Relaxed structures from a DFT study of these cases:
- an O vacancy with added S near the interface of amorphous SiO2 on amorphous InGaZnO4 (model 2)
- an O vacancy near the interface of amorphous SiO2 on amorphous InGaZnO4 (model 2)

They can include metastable forms and reference structures, such as a clean host or a free molecule. Learned potentials proposed many of the starting structures, and made any amorphous part.

A periodic cell (Ga20In20O149SSi35Zn20), relaxed in r2SCAN:
245
Lattice="11 0 0 0 11 0 0 0 26.7144" pbc="T T T"
O 6.983 1.421 0.131
In 8.377 5.772 0.06
In 0.016 9.005 0.061
Zn 9.019 1.122 0.217
O 3.545 9.029 0.185
O 7.244 3.931 0.51
Zn 10.697 3.499 0.627
O 6.68 6.889 0.729
O 6.824 9.477 0.896
Zn 5.911 0.166 1.022
O 9.756 10.512 0.957
Ga 2.554 10.505 1.119
Zn 2.679 7.546 1.269
O 9.754 7.772 1.277
Zn 2.332 2.543 1.716
O 3.962 6.198 1.683
O 4.233 0.036 1.812
O 9.512 2.368 1.765
O 1.438 9.168 1.82
O 0.985 4.057 2.031
O 9.051 5.308 2.057
O 1.621 0.835 2.153
In 8.517 9.18 2.24
Zn 10.724 6.495 2.314
Zn 10.566 0.706 2.421
In 7.88 3.422 2.552
In 5.714 6.632 2.59
O 3.526 3.297 2.948
O 1.497 6.813 2.925
In 2.84 5.216 3.191
O 6.586 1.963 3.303
O 7.466 7.614 3.433
Ga 4.556 10.239 3.483
O 8.954 10.785 3.485
O 6.742 5.042 3.643
Ga 1.622 8.568 3.636
O 3.532 8.727 3.683
O 6.363 10.162 3.739
In 0.065 3.578 3.836
Ga 8.489 5.963 3.802
Zn 4.809 2.36 4.006
Zn 1.914 0.805 4.249
O 0.144 1.598 4.239
Ga 7.386 0.628 4.327
O 9.12 4.047 4.349
O 4.432 6.242 4.414
O 10.08 6.709 4.358
O 3.855 0.601 4.502
O 0.907 9.995 4.621
Zn 10.064 0.045 5.138
O 1.556 4.63 5.053
Zn 6.868 8.645 5.096
Ga 5.714 5.121 5.329
Ga 3.719 7.699 5.446
O 1.802 7.764 5.516
O 8.583 1.303 5.584
O 4.548 3.625 5.553
O 5.02 9.003 5.94
O 8.347 9.516 6.006
Ga 2.764 3.578 6.102
In 0.249 6.348 6.061
O 6.628 6.723 6.124
O 6.124 0.961 6.3
O 2.352 1.76 6.255
In 8.936 3.236 6.327
O 6.983 4.207 6.446
Ga 1.097 9.481 6.463
In 4.264 0.082 6.554
O 10.965 10.962 6.939
O 9.509 5.35 7.011
O 3.969 6.659 7.037
O 10.865 3.072 7.145
Zn 7.819 0.359 7.229
Ga 0.828 1.53 7.325
Ga 7.695 5.793 7.341
O 2.697 9.834 7.269
Zn 6.112 2.653 7.354
O 10.891 8.293 7.4
Zn 5.54 7.756 7.484
Ga 9.073 8.793 7.49
O 2.8 4.049 7.863
O 8.056 2.24 8.062
O 1.09 6.089 8.139
Ga 2.973 5.863 8.33
Zn 10.888 4.532 8.442
O 8.223 7.405 8.355
O 4.309 0.622 8.666
O 8.47 10.141 8.669
Zn 3.292 2.437 8.891
O 1.443 1.623 9.048
O 5.461 8.787 9.024
O 5.354 3 9.083
O 7.122 5.276 9.085
Ga 0.724 7.781 9.204
In 3.54 9.699 9.207
O 2.628 7.747 9.627
Ga 8.541 2.733 9.735
Zn 10.087 10.539 9.738
O 4.045 5.656 9.84
Ga 8.777 6.125 9.803
O 9.512 4.342 9.852
Ga 5.591 4.617 9.911
O 0.756 9.594 9.898
In 7.193 8.925 10.145
O 10.384 7.07 10.21
O 9.792 1.45 10.338
Ga 0.555 2.082 10.56
In 5.159 1.284 10.678
O 3.469 2.575 10.865
O 7.292 2.111 10.995
Ga 3.69 7.074 11.149
O 7.93 7.131 11.104
O 3.662 10.606 11.153
O 0.91 3.767 11.252
O 9.04 9.664 11.263
O 6.354 10.538 11.342
Ga 2.736 3.998 11.68
O 5.686 4.673 11.746
O 5.349 7.738 11.805
In 1.684 10.041 11.762
O 0.866 0.94 11.941
In 8.187 0.437 11.988
In 9.719 7.901 12.214
O 2.925 5.756 12.288
O 2.869 8.376 12.421
Zn 10.514 4.574 12.504
Zn 6.746 3.239 12.601
In 6.746 6.295 12.655
In 4.792 9.591 12.674
O 10.904 6.39 12.945
O 5.569 1.833 13.101
Zn 1.55 7.176 13.293
O 0.392 9.117 13.327
S 8.355 4.473 13.418
O 2.93 3.437 13.487
In 1.629 1.85 13.604
O 8.129 7.621 13.707
O 8.618 0.09 13.91
O 0.029 3.217 13.956
O 2.21 10.879 13.961
In 3.627 5.187 14.247
O 5.406 10.559 14.361
O 5.41 6.244 14.45
Si 5.465 1.151 14.572
Si 1.025 9.968 14.59
O 2.342 6.595 15.119
Si 9.313 10.538 15.229
O 10.905 10.955 15.222
O 4.04 1.65 15.319
Si 8.364 7.699 15.299
O 6.705 1.738 15.523
O 9.344 8.948 15.518
Si 10.828 3.186 15.552
O 4.25 8.278 15.724
O 1.644 9.023 15.739
O 1.445 2.537 15.832
Si 5.462 7.203 15.787
O 9.443 2.41 15.891
O 9.064 6.446 16.028
O 6.887 7.894 15.974
Si 2.704 7.867 16.079
Si 3.061 2.529 16.23
O 3.747 4.067 16.249
Si 8.074 1.653 16.424
O 8.55 0.122 16.532
O 10.775 4.525 16.452
O 5.11 6.207 17.017
Si 9.672 5.497 17.169
Si 4.652 4.749 17.485
O 3.049 1.993 17.725
O 2.62 7.594 17.661
O 5.939 3.879 17.811
O 7.806 2.172 17.935
O 8.465 4.695 17.884
O 10.421 6.351 18.312
O 0.668 0.872 18.493
Si 7.403 3.634 18.471
O 3.672 4.818 18.739
Si 1.955 1.828 18.893
Si 2.618 7.963 19.231
O 1.374 3.264 19.339
O 9.832 9.822 19.352
O 3.011 9.505 19.511
Si 10.808 0.1 19.652
Si 10.865 6.645 19.837
O 1.168 7.589 19.816
O 2.855 1.128 20.039
O 3.68 7.072 20.049
O 7.316 3.726 20.081
Si 3.836 5.484 20.215
O 9.886 1.189 20.444
O 0.153 5.23 20.594
O 9.749 7.513 20.631
Si 2.543 10.635 20.58
Si 1.273 4.066 20.748
Si 9.288 9.055 20.72
O 0.945 10.541 20.674
O 5.31 5.265 20.76
O 2.687 4.786 21.108
O 7.694 9.101 21.051
Si 6.516 4.378 21.34
O 0.986 2.917 21.847
Si 9.36 0.657 21.896
O 9.816 10.058 21.938
O 7.74 0.583 22.014
O 3.175 10.497 22.027
O 5.839 3.215 22.232
O 7.447 5.353 22.194
Si 7.222 10.043 22.315
O 5.633 9.884 22.392
O 10.016 1.602 23.023
Si 4.375 10.617 23.077
Si 0.468 2.303 23.242
O 4.843 1.112 23.433
O 9.682 4.997 23.414
O 8.761 7.386 23.352
Si 8.284 5.832 23.494
Si 5.295 2.639 23.62
O 7.839 9.728 23.788
O 1.382 1.215 24.041
O 3.95 3.391 24.188
O 0.528 3.504 24.303
O 0.97 6.028 24.3
Si 8.865 8.62 24.4
O 3.85 9.923 24.423
Si 10.813 4.918 24.537
O 6.465 2.82 24.736
O 3.249 7.34 24.83
O 10.318 9.093 24.836
O 7.556 5.572 24.882
Si 2.084 6.375 25.42
O 5.598 8.351 25.443
Si 4.009 8.659 25.405
Si 1.218 1.253 25.673
Si 3.468 3.519 25.727
O 8.164 8.11 25.803
O 2.762 4.954 25.944
O 10.243 4.93 26.073
O 10.796 1.816 26.205
O 2.391 2.352 26.261
O 1.555 10.791 26.267
Si 6.373 2.885 26.358
O 1.326 7.148 26.616
Si 6.738 8.242 26.552
O 4.77 3.157 26.663

A periodic cell (Ga20In20O149SSi35Zn20, charge +1, net moment 1 μB), relaxed in r2SCAN:
245
Lattice="11 0 0 0 11 0 0 0 26.7144" pbc="T T T"
O 6.988 1.432 0.144
In 8.377 5.778 0.053
In 0.014 9.011 0.052
Zn 9.022 1.137 0.22
O 3.548 9.026 0.194
O 7.25 3.937 0.515
Zn 10.71 3.509 0.614
O 6.676 6.885 0.728
O 6.817 9.473 0.892
Zn 5.897 0.156 0.977
O 9.753 10.52 0.953
Ga 2.553 10.502 1.115
Zn 2.676 7.544 1.267
O 9.756 7.781 1.276
Zn 2.352 2.542 1.705
O 3.957 6.196 1.693
O 4.233 0.047 1.8
O 9.538 2.384 1.787
O 1.439 9.17 1.825
O 1.007 4.065 2.018
O 9.059 5.318 2.061
O 1.621 0.838 2.154
In 8.516 9.189 2.227
Zn 10.728 6.509 2.308
Zn 10.576 0.702 2.413
In 7.89 3.435 2.549
In 5.714 6.635 2.586
O 1.494 6.814 2.941
O 3.501 3.282 2.995
In 2.834 5.214 3.188
O 6.6 1.985 3.318
O 7.464 7.623 3.427
Ga 4.563 10.244 3.464
O 8.968 10.787 3.483
O 6.751 5.052 3.642
Ga 1.63 8.573 3.635
O 3.541 8.731 3.69
O 6.368 10.172 3.738
In 0.063 3.567 3.796
Ga 8.495 5.98 3.797
Zn 4.824 2.36 4.011
Zn 1.926 0.808 4.229
Ga 7.407 0.634 4.304
O 0.162 1.602 4.265
O 9.138 4.058 4.358
O 4.434 6.235 4.425
O 10.074 6.731 4.375
O 3.859 0.601 4.494
O 0.915 9.996 4.629
Zn 10.081 0.05 5.134
O 1.549 4.621 5.067
Zn 6.871 8.656 5.079
Ga 5.731 5.124 5.321
Ga 3.727 7.695 5.448
O 1.812 7.763 5.53
O 8.592 1.302 5.582
O 4.575 3.618 5.583
O 5.026 9.002 5.946
In 0.27 6.329 6.044
O 8.345 9.523 6.005
Ga 2.778 3.581 6.102
O 6.644 6.732 6.125
O 6.124 0.961 6.297
O 2.381 1.761 6.28
In 8.963 3.23 6.322
O 7.014 4.218 6.433
In 4.268 0.078 6.533
Ga 1.106 9.471 6.461
O 9.536 5.348 7.039
O 10.971 10.95 6.957
O 3.98 6.664 7.058
Zn 7.816 0.36 7.209
O 10.861 3.044 7.215
Ga 0.85 1.514 7.328
Zn 6.11 2.669 7.3
Ga 7.722 5.799 7.319
O 2.701 9.84 7.274
O 10.899 8.287 7.411
Zn 5.557 7.761 7.475
Ga 9.086 8.796 7.471
O 2.816 4.05 7.872
O 8.056 2.241 8.058
O 1.103 6.085 8.155
Ga 2.988 5.86 8.345
O 8.24 7.417 8.364
Zn 10.9 4.536 8.457
O 4.33 0.61 8.659
O 8.476 10.147 8.658
Zn 3.309 2.436 8.876
O 5.465 8.772 9.032
O 1.486 1.575 9.056
O 5.391 2.999 9.058
O 7.149 5.282 9.069
Ga 0.723 7.765 9.194
In 3.545 9.684 9.192
O 2.635 7.726 9.63
Ga 8.556 2.731 9.718
Zn 10.109 10.539 9.685
Ga 8.784 6.13 9.793
O 9.524 4.341 9.9
Ga 5.624 4.618 9.867
O 4.059 5.626 9.881
O 0.761 9.577 9.898
In 7.219 8.936 10.103
O 10.4 7.046 10.234
O 9.802 1.442 10.327
Ga 0.572 2.062 10.535
In 5.193 1.246 10.588
O 3.555 2.581 10.857
O 7.311 2.113 11.008
O 7.927 7.129 11.108
O 3.654 10.604 11.135
O 0.986 3.754 11.196
Ga 3.661 7.087 11.159
O 9.06 9.65 11.238
O 6.37 10.541 11.329
Ga 2.805 3.99 11.664
O 5.824 4.699 11.729
O 5.312 7.78 11.803
In 1.675 10.051 11.752
O 0.852 0.953 11.948
In 8.223 0.42 11.962
In 9.729 7.901 12.2
O 2.96 5.743 12.308
Zn 10.688 4.603 12.403
O 2.847 8.38 12.425
Zn 6.665 3.177 12.591
In 6.676 6.414 12.651
In 4.771 9.637 12.671
O 10.902 6.388 12.974
O 5.529 1.824 13.142
S 8.399 4.428 13.124
Zn 1.542 7.208 13.327
O 0.384 9.111 13.327
O 2.932 3.427 13.478
In 1.615 1.86 13.607
O 8.138 7.559 13.709
O 8.602 0.064 13.895
O 2.203 10.883 13.945
O 0.009 3.283 13.954
In 3.578 5.177 14.296
O 5.412 6.201 14.449
O 5.401 10.547 14.381
Si 5.449 1.138 14.611
Si 1.024 9.97 14.584
O 2.312 6.599 15.139
Si 9.304 10.525 15.217
O 10.894 10.952 15.205
Si 8.366 7.67 15.305
O 4.022 1.628 15.351
O 6.698 1.738 15.535
O 9.329 8.932 15.507
Si 10.82 3.196 15.557
O 4.25 8.251 15.703
O 1.653 9.034 15.732
O 9.405 2.441 15.838
O 1.426 2.522 15.806
Si 5.458 7.174 15.788
O 9.061 6.39 15.993
O 6.885 7.862 15.967
Si 2.703 7.875 16.092
Si 3.039 2.51 16.251
O 3.721 4.051 16.263
Si 8.071 1.652 16.43
O 8.56 0.126 16.521
O 10.773 4.509 16.489
O 5.097 6.179 17.009
Si 9.661 5.489 17.189
Si 4.636 4.728 17.504
O 3.003 1.985 17.741
O 2.631 7.614 17.67
O 5.925 3.851 17.808
O 7.82 2.17 17.939
O 8.439 4.694 17.88
O 10.388 6.371 18.315
O 0.631 0.879 18.508
Si 7.389 3.625 18.482
O 3.659 4.814 18.753
Si 1.916 1.831 18.921
Si 2.609 7.974 19.247
O 1.348 3.276 19.347
O 9.798 9.829 19.362
O 3.001 9.514 19.528
Si 10.778 0.101 19.671
Si 10.846 6.659 19.845
O 1.15 7.599 19.802
O 2.821 1.135 20.062
O 7.3 3.722 20.085
O 3.664 7.071 20.058
Si 3.82 5.484 20.231
O 9.865 1.194 20.466
O 0.134 5.242 20.592
O 9.73 7.522 20.638
Si 2.519 10.637 20.6
Si 9.261 9.061 20.734
O 0.921 10.531 20.678
Si 1.25 4.076 20.76
O 5.297 5.263 20.765
O 2.666 4.789 21.119
O 7.668 9.106 21.064
Si 6.505 4.379 21.349
Si 9.339 0.66 21.918
O 0.957 2.926 21.854
O 7.719 0.587 22.033
O 9.794 10.061 21.95
O 3.148 10.499 22.047
O 5.832 3.216 22.24
O 7.445 5.357 22.189
Si 7.198 10.047 22.33
O 5.609 9.89 22.402
O 10.001 1.602 23.044
Si 4.354 10.624 23.09
Si 0.452 2.307 23.253
O 4.822 1.119 23.442
O 9.679 5.003 23.412
O 8.753 7.39 23.351
Si 8.278 5.835 23.492
Si 5.287 2.642 23.628
O 7.818 9.726 23.8
O 1.376 1.222 24.045
O 3.949 3.404 24.196
O 0.52 3.508 24.314
O 0.968 6.033 24.3
Si 8.855 8.623 24.399
O 3.839 9.933 24.442
Si 10.808 4.925 24.536
O 6.459 2.818 24.744
O 3.244 7.342 24.835
O 10.307 9.101 24.833
O 7.55 5.569 24.878
Si 2.078 6.378 25.423
O 5.593 8.35 25.441
Si 4.005 8.659 25.409
Si 1.218 1.256 25.676
Si 3.467 3.528 25.734
O 8.163 8.102 25.806
O 2.753 4.958 25.955
O 10.24 4.941 26.075
O 10.799 1.82 26.216
O 2.395 2.352 26.268
O 1.55 10.792 26.269
Si 6.373 2.893 26.364
Si 6.733 8.237 26.548
O 1.319 7.152 26.621
O 4.769 3.167 26.675

A periodic cell (Ga20In20O149SSi35Zn20, charge +1, net moment 1 μB), relaxed in r2SCAN:
245
Lattice="11 0 0 0 11 0 0 0 26.7144" pbc="T T T"
O 4.775 3.172 0.009
In 0.013 9.025 0.026
In 8.477 5.87 0.139
O 3.516 9.045 0.11
Zn 9.055 1.159 0.232
O 7.035 1.503 0.214
Zn 10.762 3.512 0.592
O 7.246 4.02 0.603
O 6.703 6.945 0.73
O 6.798 9.513 0.9
Zn 5.917 0.21 0.966
O 9.764 10.527 0.977
Ga 2.555 10.501 1.075
Zn 2.685 7.556 1.222
O 9.73 7.767 1.233
Zn 2.382 2.523 1.705
O 3.969 6.229 1.694
O 4.244 0.032 1.76
O 9.596 2.415 1.811
O 1.456 9.158 1.803
O 1.067 4.065 1.991
O 1.645 0.824 2.143
O 9.133 5.328 2.111
In 8.497 9.212 2.224
Zn 10.735 6.573 2.341
Zn 10.595 0.693 2.424
In 7.922 3.434 2.576
In 5.738 6.649 2.573
O 1.502 6.826 2.948
O 3.515 3.285 3.005
In 2.836 5.219 3.158
O 6.631 1.981 3.333
O 7.489 7.63 3.435
Ga 4.584 10.226 3.411
O 8.962 10.778 3.518
O 6.774 5.069 3.634
Ga 1.662 8.582 3.625
In 0.063 3.567 3.731
O 3.563 8.722 3.699
O 6.378 10.154 3.743
Ga 8.52 5.989 3.827
Zn 4.848 2.356 3.979
Zn 1.95 0.814 4.229
O 0.187 1.612 4.235
Ga 7.389 0.633 4.377
O 9.174 4.082 4.382
O 4.436 6.224 4.442
O 10.077 6.783 4.417
O 3.89 0.587 4.451
O 0.947 9.992 4.619
O 1.553 4.623 5.039
Zn 10.117 0.085 5.118
Zn 6.903 8.661 5.093
Ga 5.761 5.138 5.302
Ga 3.732 7.672 5.476
O 8.65 1.339 5.586
O 4.627 3.603 5.584
O 1.821 7.76 5.554
Ga 2.796 3.583 6.049
O 5.039 8.97 5.963
In 0.284 6.316 6.054
O 6.663 6.757 6.126
O 8.318 9.565 6.085
O 6.193 0.922 6.18
O 2.393 1.768 6.217
In 9.034 3.245 6.35
In 4.327 0.003 6.446
O 7.076 4.257 6.386
Ga 1.109 9.469 6.459
O 0 10.966 6.92
Zn 6.128 2.685 7.087
O 9.549 5.346 7.066
O 3.987 6.669 7.126
Zn 7.892 0.403 7.223
Ga 0.909 1.502 7.338
O 10.898 3.028 7.307
Ga 7.741 5.82 7.311
O 2.706 9.849 7.265
Zn 5.589 7.748 7.505
O 10.904 8.329 7.481
Ga 9.106 8.865 7.541
O 2.81 4.057 7.817
O 8.062 2.27 8.056
O 1.069 6.102 8.155
Ga 2.929 5.851 8.35
O 8.259 7.453 8.391
O 4.42 0.566 8.507
Zn 10.908 4.542 8.509
O 8.45 10.174 8.748
Zn 3.408 2.442 8.768
O 5.423 3.062 8.829
O 1.688 1.503 9.015
O 5.452 8.778 9.046
O 7.016 5.43 9.053
In 3.523 9.677 9.167
Ga 0.642 7.792 9.257
O 2.567 7.718 9.638
Ga 8.604 2.682 9.743
Ga 8.637 6.202 9.827
O 9.425 4.413 9.937
Ga 5.592 4.579 9.854
O 3.845 5.434 10.006
Zn 9.937 10.625 9.966
O 0.531 9.535 10.097
In 5.445 1.226 10.18
O 10.005 1.559 10.177
In 7.169 9.007 10.157
O 10.383 6.893 10.292
Ga 0.729 2.128 10.431
O 1.095 3.96 10.694
O 3.918 2.663 10.791
O 7.323 2 10.903
O 3.498 10.598 11.032
O 7.853 7.191 11.214
Ga 2.867 4.194 11.285
Ga 3.43 7.143 11.255
O 6.161 10.532 11.305
Zn 10.74 5.172 11.489
O 8.805 9.828 11.475
O 5.872 4.652 11.699
O 5.139 7.693 11.8
In 1.557 10.236 11.825
O 1.154 1.281 11.954
O 2.571 5.84 12.295
In 7.714 0.529 12.374
In 9.481 8.085 12.438
Zn 5.114 3.058 12.484
O 2.653 8.477 12.467
In 4.578 9.597 12.555
In 6.548 6.352 12.717
O 10.666 6.437 12.945
O 3.229 3.478 13.034
S 8.811 4.578 13.245
O 6.05 1.695 13.36
Zn 1.312 7.325 13.385
O 0.18 9.175 13.391
In 1.736 2.067 13.81
O 7.962 7.524 13.915
O 1.948 10.967 14.011
O 8.322 0.011 14.196
O 10.843 2.689 14.262
In 3.176 5.159 14.302
O 5.296 10.366 14.27
O 5.107 6.18 14.364
Si 5.44 0.905 14.664
Si 0.8 10.046 14.67
O 3.969 1.584 15.006
Si 9.762 3.577 14.985
O 1.991 6.645 15.157
O 2.36 3.569 15.433
O 10.675 10.923 15.377
Si 8.053 7.708 15.542
Si 9.097 10.599 15.522
O 3.955 8.267 15.628
O 8.483 2.822 15.653
Si 5.109 7.142 15.715
O 8.928 9.016 15.845
O 1.411 9.068 15.781
O 6.31 1.255 15.973
O 6.51 7.825 16.027
Si 3.464 2.632 16.15
O 10.385 4.625 16.062
Si 2.442 7.897 16.121
O 8.68 6.488 16.385
Si 7.704 1.752 16.618
O 4.741 3.534 16.553
O 8.615 0.441 16.816
O 4.579 6.125 16.856
Si 9.687 5.535 17.22
O 2.705 1.822 17.282
Si 4.945 4.748 17.602
O 2.426 7.694 17.702
O 7.424 2.411 18.06
O 6.46 4.855 18.075
O 10.673 6.403 18.166
O 8.971 4.539 18.269
O 0.556 0.771 18.366
Si 1.857 1.734 18.638
Si 7.583 3.877 18.715
O 3.93 4.487 18.811
O 1.353 3.168 19.188
Si 2.608 7.895 19.293
O 9.851 9.721 19.315
Si 10.79 0.031 19.593
O 2.887 1.044 19.678
O 3.095 9.382 19.682
Si 10.902 6.581 19.781
O 3.714 6.879 19.855
O 1.206 7.508 19.982
Si 3.848 5.32 20.21
O 7.4 3.81 20.304
O 9.857 1.115 20.374
O 0.097 5.112 20.461
O 9.708 7.406 20.517
Si 2.587 10.684 20.503
Si 1.218 3.945 20.612
O 0.984 10.575 20.608
Si 9.279 8.961 20.672
O 2.604 4.69 21.008
O 5.224 5.2 20.986
O 7.685 9.023 21.013
Si 6.495 4.388 21.518
O 0.95 2.807 21.735
Si 9.356 0.582 21.83
O 7.736 0.527 21.916
O 9.822 9.979 21.876
O 3.233 10.858 21.951
Si 7.192 10.007 22.237
O 5.907 3.119 22.325
O 5.596 9.89 22.296
O 7.323 5.433 22.385
O 10.014 1.516 22.966
Si 4.387 10.653 23.042
Si 0.454 2.247 23.164
O 9.645 5.006 23.421
O 8.813 7.419 23.385
O 4.981 1.029 23.65
Si 8.287 5.889 23.585
Si 5.36 2.591 23.724
O 7.798 9.735 23.724
O 1.379 1.202 24.016
O 3.987 3.339 24.227
O 0.499 3.474 24.2
O 0.98 5.992 24.281
O 3.762 9.813 24.262
Si 8.86 8.694 24.382
Si 10.811 4.888 24.502
O 6.514 2.898 24.829
O 3.276 7.27 24.836
O 10.302 9.207 24.82
O 7.62 5.667 25.008
Si 3.992 8.64 25.337
Si 2.08 6.34 25.411
O 5.593 8.401 25.422
Si 1.212 1.251 25.64
Si 3.481 3.499 25.75
O 8.165 8.229 25.802
O 2.745 4.919 25.959
O 10.278 4.909 26.055
O 10.802 1.83 26.19
O 1.526 10.788 26.249
O 2.404 2.321 26.259
Si 6.399 2.962 26.443
Si 6.731 8.289 26.533
O 1.318 7.141 26.595

A periodic cell (Ga20In20O149SSi35Zn20, charge +2), relaxed in r2SCAN:
245
Lattice="11 0 0 0 11 0 0 0 26.7144" pbc="T T T"
In 8.34 5.735 0.011
In 0.022 9.039 0.081
Zn 9.02 1.169 0.218
O 6.987 1.43 0.165
O 3.558 9.035 0.21
O 7.237 3.926 0.524
Zn 10.716 3.531 0.599
O 6.676 6.871 0.733
Zn 5.893 0.131 0.949
O 6.831 9.463 0.899
O 9.756 10.572 1.02
Ga 2.571 10.519 1.123
Zn 2.674 7.564 1.271
O 9.777 7.871 1.349
Zn 2.345 2.55 1.685
O 3.946 6.205 1.686
O 4.246 0.061 1.813
O 9.547 2.413 1.79
O 1.456 9.192 1.838
O 1.016 4.078 2.006
O 9.066 5.346 2.036
O 1.635 0.848 2.193
Zn 10.723 6.531 2.301
In 8.483 9.216 2.283
Zn 10.564 0.734 2.45
In 7.885 3.436 2.553
In 5.71 6.633 2.579
O 1.496 6.838 2.924
O 3.471 3.273 3.01
In 2.821 5.22 3.173
O 6.605 2.006 3.372
O 7.457 7.624 3.436
Ga 4.584 10.24 3.467
O 8.976 10.839 3.513
O 6.753 5.056 3.627
Ga 1.633 8.589 3.646
O 3.549 8.736 3.695
O 6.396 10.172 3.743
In 0.059 3.586 3.777
Ga 8.499 5.986 3.781
Zn 4.809 2.361 4.003
O 0.138 1.604 4.23
Zn 1.938 0.847 4.284
O 9.136 4.06 4.346
Ga 7.351 0.662 4.408
O 4.43 6.225 4.414
O 10.082 6.726 4.365
O 3.884 0.586 4.518
O 0.906 10.013 4.639
O 1.541 4.643 5.046
Zn 6.893 8.639 5.1
Zn 10.073 0.003 5.16
Ga 5.737 5.122 5.307
Ga 3.733 7.687 5.442
O 1.816 7.775 5.52
O 8.643 1.294 5.626
O 4.584 3.611 5.586
O 5.048 8.987 5.945
O 8.407 9.511 5.97
Ga 2.773 3.603 6.074
In 0.264 6.343 6.05
O 6.638 6.729 6.117
O 6.193 0.94 6.239
O 2.317 1.794 6.183
In 8.982 3.257 6.327
O 7.026 4.22 6.409
In 4.342 0.019 6.539
Ga 1.121 9.476 6.471
O 10.985 10.969 6.945
O 9.535 5.352 7.025
O 3.971 6.658 7.047
Zn 7.864 0.394 7.27
Ga 0.86 1.534 7.33
Zn 6.11 2.68 7.263
O 10.849 3.049 7.26
Ga 7.721 5.804 7.316
O 2.719 9.854 7.269
O 10.912 8.298 7.409
Zn 5.552 7.732 7.49
Ga 9.096 8.796 7.476
O 2.808 4.048 7.846
O 8.018 2.269 8.057
O 1.095 6.09 8.147
Ga 2.973 5.863 8.34
O 8.236 7.418 8.346
Zn 10.897 4.555 8.49
O 4.385 0.606 8.635
O 8.475 10.14 8.656
Zn 3.366 2.457 8.859
O 1.581 1.575 9.021
O 5.372 3.017 9.009
O 5.457 8.783 9.015
O 7.116 5.309 9.056
Ga 0.721 7.778 9.205
In 3.536 9.694 9.201
O 2.632 7.728 9.62
Ga 8.579 2.72 9.724
Zn 10.088 10.551 9.738
Ga 8.762 6.138 9.801
O 9.495 4.36 9.887
Ga 5.607 4.623 9.864
O 4.027 5.611 9.874
O 0.753 9.589 9.896
In 7.196 8.932 10.114
O 9.881 1.477 10.211
O 10.377 7.073 10.22
Ga 0.629 2.073 10.491
In 5.182 1.226 10.638
O 3.578 2.6 10.83
O 7.332 2.068 10.994
O 0.988 3.78 11.142
O 7.912 7.148 11.101
O 3.643 10.606 11.133
Ga 3.654 7.076 11.16
O 9.031 9.679 11.254
O 6.325 10.505 11.343
Ga 2.799 4.006 11.647
O 5.774 4.673 11.717
O 5.307 7.753 11.8
In 1.658 10.053 11.759
O 0.88 0.975 11.915
In 8.119 0.383 12.05
In 9.713 7.913 12.212
O 2.946 5.748 12.311
Zn 10.637 4.569 12.392
O 2.834 8.379 12.417
Zn 6.705 3.197 12.578
In 6.691 6.376 12.654
In 4.731 9.592 12.694
O 10.909 6.375 12.909
O 5.589 1.8 13.11
S 8.39 4.461 13.163
Zn 1.539 7.183 13.332
O 0.365 9.1 13.319
O 2.944 3.413 13.441
In 1.617 1.853 13.607
O 8.138 7.585 13.705
O 8.59 0.034 13.942
O 0.017 3.268 13.935
O 2.184 10.864 13.925
In 3.582 5.154 14.294
O 5.408 6.189 14.437
O 5.395 10.545 14.362
Si 5.457 1.135 14.597
Si 1.01 9.954 14.583
O 2.309 6.581 15.129
O 10.893 10.937 15.217
O 4.022 1.636 15.311
Si 8.363 7.663 15.307
Si 9.306 10.506 15.263
O 6.701 1.721 15.53
Si 10.813 3.188 15.54
O 9.335 8.915 15.541
O 4.244 8.24 15.676
O 1.647 9.011 15.715
O 9.41 2.418 15.826
O 1.43 2.514 15.788
Si 5.452 7.162 15.776
O 9.06 6.378 15.977
O 6.879 7.85 15.959
Si 2.702 7.858 16.084
Si 3.039 2.495 16.244
O 3.717 4.036 16.259
Si 8.073 1.645 16.433
O 10.77 4.5 16.471
O 8.562 0.12 16.555
O 5.079 6.173 16.996
Si 9.66 5.481 17.176
Si 4.631 4.721 17.5
O 3 1.95 17.726
O 2.634 7.609 17.661
O 5.924 3.851 17.801
O 7.818 2.173 17.935
O 8.438 4.693 17.872
O 10.388 6.364 18.302
O 0.628 0.861 18.512
Si 7.388 3.628 18.476
O 3.656 4.801 18.749
Si 1.918 1.809 18.916
Si 2.605 7.965 19.241
O 1.355 3.257 19.339
O 9.793 9.817 19.378
O 2.998 9.503 19.53
Si 10.776 0.088 19.68
Si 10.842 6.648 19.834
O 1.145 7.589 19.793
O 2.823 1.119 20.061
O 7.301 3.725 20.079
O 3.659 7.061 20.052
Si 3.815 5.475 20.226
O 9.865 1.179 20.48
O 0.133 5.228 20.577
O 9.73 7.505 20.641
Si 2.518 10.624 20.603
Si 1.25 4.064 20.747
Si 9.261 9.044 20.747
O 0.919 10.52 20.689
O 5.291 5.258 20.764
O 2.663 4.778 21.115
O 7.67 9.086 21.089
Si 6.513 4.393 21.34
Si 9.344 0.644 21.932
O 0.955 2.92 21.851
O 9.794 10.042 21.971
O 7.724 0.572 22.061
O 3.143 10.487 22.055
O 7.458 5.391 22.156
O 5.859 3.238 22.258
Si 7.198 10.034 22.345
O 5.608 9.887 22.421
O 10.008 1.589 23.057
Si 4.351 10.63 23.091
Si 0.455 2.305 23.248
O 4.808 1.132 23.428
O 9.676 4.983 23.402
O 8.809 7.383 23.379
Si 8.287 5.837 23.468
Si 5.287 2.648 23.625
O 7.803 9.701 23.824
O 1.381 1.224 24.054
O 3.952 3.414 24.204
O 0.528 3.508 24.316
O 0.959 6.044 24.309
Si 8.862 8.623 24.418
Si 10.808 4.923 24.523
O 3.849 9.951 24.462
O 6.449 2.799 24.759
O 7.527 5.559 24.84
O 3.238 7.356 24.855
O 10.291 9.158 24.882
Si 2.069 6.389 25.431
Si 4.012 8.67 25.415
O 5.599 8.353 25.458
Si 1.214 1.266 25.677
Si 3.463 3.54 25.734
O 8.18 8.068 25.825
O 2.744 4.967 25.964
O 10.229 4.946 26.063
O 10.795 1.827 26.225
O 2.388 2.363 26.28
O 1.544 10.809 26.298
Si 6.356 2.881 26.372
O 1.309 7.166 26.634
Si 6.745 8.224 26.554
O 4.757 3.17 26.69
